Relaxed structures: Fm-3m SrF2(111) on I41/amd Mg2NF(101)

6 cells of SrF2(111) on 4 of Mg2NF(101), with [10-1] along [010]; the film is strained by +2.0% and +1.8% in the plane and −1.6% along its normal. The learned potential PET-MAD placed the film on the substrate, for up to three pairs of terminations. DFT then relaxed up to 6 Å on each side of the interface, with the rest of the substrate held and the rest of the film rigid, and the same atoms of each slab alone.

The interface (112 F, 80 Mg, 40 N and 36 Sr atoms), relaxed in r2SCAN+rVV10:
268
Lattice="4.1561 0 0 0 21.6336 0 0 0 51.2" pbc="T T F"
F 2.073 0.215 6.698
F 4.151 5.623 6.698
F 2.073 11.031 6.698
F 4.151 16.44 6.698
Mg 2.073 5.397 6.979
Mg 4.151 10.806 6.979
Mg 2.073 16.214 6.979
Mg 4.151 21.623 6.979
Mg 4.152 3.295 7.835
N 2.074 3.573 7.755
Mg 2.074 8.703 7.835
N 4.152 8.981 7.755
Mg 4.152 14.111 7.835
N 2.074 14.39 7.755
Mg 2.074 19.52 7.835
N 4.152 19.798 7.755
Mg 2.075 1.613 8.381
Mg 4.153 7.022 8.381
Mg 2.075 12.43 8.381
Mg 4.153 17.839 8.381
N 4.153 1.265 8.602
N 2.075 6.674 8.602
N 4.153 12.082 8.602
N 2.075 17.49 8.602
Mg 2.076 4.71 9.529
Mg 4.154 10.118 9.529
Mg 2.076 15.527 9.529
Mg 4.154 20.935 9.529
F 4.154 4.349 9.674
F 2.076 9.758 9.674
F 4.154 15.166 9.674
F 2.076 20.575 9.674
F 2.077 2.095 10.568
F 4.155 7.503 10.568
F 2.077 12.912 10.568
F 4.155 18.32 10.568
Mg 4.155 1.783 10.691
Mg 2.077 7.192 10.691
Mg 4.155 12.6 10.691
Mg 2.077 18.009 10.691
N 2.077 5.231 11.548
N 4.155 10.64 11.548
N 2.077 16.048 11.548
N 4.155 21.456 11.548
Mg 4.155 4.892 11.69
Mg 2.077 10.301 11.69
Mg 4.155 15.709 11.69
Mg 2.077 21.118 11.69
Mg 2.078 3.263 12.354
Mg 0 8.671 12.354
Mg 2.078 14.08 12.354
Mg 0 19.488 12.354
N 0 2.923 12.495
N 2.078 8.331 12.495
N 0 13.739 12.495
N 2.078 19.148 12.495
Mg 0 0.958 13.313
Mg 2.078 6.367 13.313
Mg 0 11.775 13.313
Mg 2.078 17.183 13.313
F 2.078 0.618 13.455
F 0 6.026 13.455
F 2.078 11.434 13.455
F 0 16.843 13.455
F 2.078 3.721 14.414
F 0 9.13 14.414
F 2.078 14.538 14.414
F 0 19.946 14.414
Mg 0 3.381 14.556
Mg 2.078 8.789 14.556
Mg 0 14.197 14.556
Mg 2.078 19.606 14.556
N 0 1.416 15.373
N 2.078 6.824 15.373
N 0 12.233 15.373
N 2.078 17.641 15.373
Mg 2.078 1.076 15.515
Mg 0 6.484 15.515
Mg 2.078 11.892 15.515
Mg 0 17.301 15.515
Mg 2.078 4.86 16.191
Mg 0 10.268 16.191
Mg 2.078 15.677 16.191
Mg 0 21.085 16.191
N 0 4.52 16.332
N 2.078 9.928 16.332
N 0 15.336 16.332
N 2.078 20.745 16.332
Mg 0 2.555 17.15
Mg 2.078 7.963 17.15
Mg 0 13.372 17.15
Mg 2.078 18.78 17.15
F 2.078 2.215 17.292
F 0 7.623 17.292
F 2.078 13.031 17.292
F 0 18.44 17.292
F 2.078 5.318 18.251
F 0 10.726 18.251
F 2.078 16.135 18.251
F 0 21.543 18.251
Mg 0 4.978 18.393
Mg 2.078 10.386 18.393
Mg 0 15.794 18.393
Mg 2.078 21.203 18.393
N 0 3.013 19.21
N 2.078 8.421 19.21
N 0 13.83 19.21
N 2.078 19.238 19.21
Mg 2.078 2.673 19.352
Mg 0 8.081 19.352
Mg 2.078 13.489 19.352
Mg 0 18.898 19.352
Mg 4.14 1.049 20.026
Mg 2.081 6.454 20.022
Mg 0.016 11.866 20.026
Mg 2.075 17.271 20.022
N 2.059 0.722 20.157
N 0.004 6.095 20.184
N 2.097 11.538 20.157
N 4.153 16.912 20.184
Mg 2.111 9.605 20.975
Mg 2.046 20.422 20.975
Mg 0.001 4.099 21.056
F 0.035 9.278 21.108
Mg 4.155 14.916 21.056
F 4.122 20.096 21.107
F 2.081 3.709 21.228
F 2.075 14.528 21.227
F 4.098 1.602 22.064
F 2.093 6.961 22.056
F 0.058 12.42 22.064
F 2.063 17.776 22.057
Mg 2.026 1.287 22.206
Mg 0.01 6.574 22.21
Mg 2.131 12.103 22.205
Mg 4.147 17.39 22.21
N 2.152 10.078 23.023
N 2.005 20.895 23.022
N 0.005 4.652 23.157
Mg 0.073 9.754 23.209
N 4.151 15.469 23.157
Mg 4.084 20.571 23.207
Mg 2.065 4.247 23.345
Mg 2.091 15.065 23.346
Mg 2.126 8.112 23.739
Mg 2.031 18.929 23.739
N 0.04 7.8 23.958
N 4.117 18.617 23.957
N 1.976 2.319 24.09
Mg 4.066 2.617 24.13
N 2.18 13.136 24.087
Mg 0.091 13.434 24.122
Mg 1.914 0.395 24.72
Mg 2.243 11.213 24.72
Mg 0.082 5.964 24.792
Mg 4.074 16.782 24.792
F 3.983 0.312 24.933
F 0.174 11.129 24.933
F 2.26 5.485 25.136
F 1.897 16.302 25.136
F 3.729 2.866 26.491
F 2.448 10.247 26.466
F 0.434 13.683 26.501
F 1.71 21.061 26.466
F 0.525 6.323 26.677
F 3.63 17.145 26.678
Sr 1.601 3.92 27.123
Sr 2.563 14.739 27.129
Sr 2.721 7.697 27.341
Sr 1.437 18.513 27.342
Sr 3.691 0.493 27.447
Sr 0.468 11.311 27.448
F 0.647 8.919 28.109
F 3.511 19.737 28.111
F 1.548 1.667 28.165
F 2.612 12.484 28.168
F 2.876 5.483 28.272
F 1.274 16.297 28.27
F 1.015 4.042 29.75
F 2.978 7.783 29.812
F 3.141 14.861 29.751
F 1.18 18.598 29.812
F 3.289 0.489 29.856
F 0.869 11.305 29.857
Sr 3.117 5.308 30.614
Sr 0.949 8.912 30.645
Sr 1.039 16.125 30.614
Sr 3.209 19.729 30.645
Sr 1.133 1.735 30.655
Sr 3.024 12.55 30.656
F 3.118 2.919 31.438
F 1.04 6.525 31.438
F 3.118 10.13 31.438
F 1.04 13.736 31.438
F 3.118 17.342 31.438
F 1.04 20.947 31.438
F 1.04 1.719 33.119
F 3.118 5.325 33.119
F 1.04 8.93 33.119
F 3.118 12.536 33.119
F 1.04 16.142 33.119
F 3.118 19.747 33.119
Sr 3.118 2.921 33.919
Sr 1.04 6.526 33.919
Sr 3.118 10.132 33.919
Sr 1.04 13.738 33.919
Sr 3.118 17.343 33.919
Sr 1.04 20.949 33.919
F 3.118 0.516 34.719
F 1.04 4.121 34.719
F 3.118 7.727 34.719
F 1.04 11.332 34.719
F 3.118 14.938 34.719
F 1.04 18.544 34.719
F 3.118 2.921 36.4
F 1.04 6.527 36.4
F 3.118 10.132 36.4
F 1.04 13.738 36.4
F 3.118 17.343 36.4
F 1.04 20.949 36.4
Sr 3.118 0.517 37.2
Sr 1.04 4.123 37.2
Sr 3.118 7.728 37.2
Sr 1.04 11.334 37.2
Sr 3.118 14.939 37.2
Sr 1.04 18.545 37.2
F 1.04 1.717 38
F 3.118 5.323 38
F 1.04 8.929 38
F 3.118 12.534 38
F 1.04 16.14 38
F 3.118 19.745 38
F 3.118 0.517 39.682
F 1.04 4.123 39.682
F 3.118 7.729 39.682
F 1.04 11.334 39.682
F 3.118 14.94 39.682
F 1.04 18.545 39.682
Sr 1.035 1.718 40.484
Sr 3.113 5.324 40.484
Sr 1.035 8.93 40.484
Sr 3.113 12.535 40.484
Sr 1.035 16.141 40.484
Sr 3.113 19.746 40.484
F 3.118 2.92 41.291
F 1.04 6.525 41.291
F 3.118 10.131 41.291
F 1.04 13.737 41.291
F 3.118 17.342 41.291
F 1.04 20.948 41.291
F 1.042 1.716 42.944
F 3.12 5.322 42.944
F 1.042 8.927 42.944
F 3.12 12.533 42.944
F 1.042 16.139 42.944
F 3.12 19.744 42.944
Sr 3.119 2.916 43.747
Sr 1.041 6.522 43.747
Sr 3.119 10.127 43.747
Sr 1.041 13.733 43.747
Sr 3.119 17.339 43.747
Sr 1.041 20.944 43.747
F 3.121 0.512 44.519
F 1.043 4.118 44.519
F 3.121 7.724 44.519
F 1.043 11.329 44.519
F 3.121 14.935 44.519
F 1.043 18.541 44.519

The strained slab of Fm-3m SrF2(111) alone (72 F and 36 Sr atoms), relaxed in r2SCAN+rVV10:
108
Lattice="4.1561 0 0 0 21.6336 0 0 0 32" pbc="T T F"
F 3.124 2.953 7.041
F 1.044 6.56 7.043
F 3.122 10.164 7.042
F 1.039 13.77 7.04
F 3.119 17.374 7.043
F 1.045 20.981 7.042
Sr 3.118 0.547 7.815
Sr 1.043 4.153 7.815
Sr 3.122 7.758 7.816
Sr 1.038 11.365 7.812
Sr 3.112 14.97 7.813
Sr 1.04 18.576 7.813
F 1.043 1.75 8.619
F 3.123 5.355 8.619
F 1.043 8.959 8.618
F 3.119 12.567 8.616
F 1.04 16.169 8.617
F 3.121 19.776 8.617
F 3.123 0.546 10.267
F 1.041 4.153 10.269
F 3.119 7.759 10.268
F 1.041 11.367 10.265
F 3.12 14.97 10.267
F 1.039 18.575 10.265
Sr 1.038 1.749 11.078
Sr 3.116 5.353 11.076
Sr 1.04 8.959 11.077
Sr 3.117 12.565 11.074
Sr 1.041 16.169 11.076
Sr 3.122 19.775 11.077
F 3.119 2.951 11.879
F 1.04 6.556 11.879
F 3.119 10.162 11.879
F 1.04 13.768 11.879
F 3.119 17.373 11.879
F 1.04 20.979 11.879
F 1.041 1.751 13.56
F 3.119 5.356 13.56
F 1.041 8.962 13.56
F 3.119 12.567 13.56
F 1.041 16.173 13.56
F 3.119 19.779 13.56
Sr 3.119 2.952 14.36
Sr 1.04 6.558 14.36
Sr 3.119 10.163 14.36
Sr 1.04 13.769 14.36
Sr 3.119 17.375 14.36
Sr 1.04 20.98 14.36
F 3.119 0.547 15.16
F 1.04 4.153 15.16
F 3.119 7.758 15.16
F 1.04 11.364 15.16
F 3.119 14.97 15.16
F 1.04 18.575 15.16
F 3.119 2.953 16.841
F 1.041 6.558 16.841
F 3.119 10.164 16.841
F 1.041 13.769 16.841
F 3.119 17.375 16.841
F 1.041 20.981 16.841
Sr 3.119 0.548 17.641
Sr 1.04 4.154 17.641
Sr 3.119 7.76 17.641
Sr 1.04 11.365 17.641
Sr 3.119 14.971 17.641
Sr 1.04 18.576 17.641
F 1.04 1.749 18.441
F 3.119 5.354 18.441
F 1.04 8.96 18.441
F 3.119 12.566 18.441
F 1.04 16.171 18.441
F 3.119 19.777 18.441
F 3.119 0.549 20.122
F 1.041 4.154 20.122
F 3.119 7.76 20.122
F 1.041 11.366 20.122
F 3.119 14.971 20.122
F 1.041 18.577 20.122
Sr 1.036 1.75 20.925
Sr 3.114 5.355 20.925
Sr 1.036 8.961 20.925
Sr 3.114 12.567 20.925
Sr 1.036 16.172 20.925
Sr 3.114 19.778 20.925
F 3.119 2.951 21.732
F 1.041 6.557 21.732
F 3.119 10.162 21.732
F 1.041 13.768 21.732
F 3.119 17.374 21.732
F 1.041 20.979 21.732
F 1.043 1.748 23.385
F 3.121 5.353 23.385
F 1.043 8.959 23.385
F 3.121 12.564 23.385
F 1.043 16.17 23.385
F 3.121 19.776 23.385
Sr 3.12 2.948 24.188
Sr 1.042 6.553 24.188
Sr 3.12 10.159 24.188
Sr 1.042 13.764 24.188
Sr 3.12 17.37 24.188
Sr 1.042 20.976 24.188
F 3.122 0.544 24.96
F 1.044 4.15 24.96
F 3.122 7.755 24.96
F 1.044 11.361 24.96
F 3.122 14.966 24.96
F 1.044 18.572 24.96
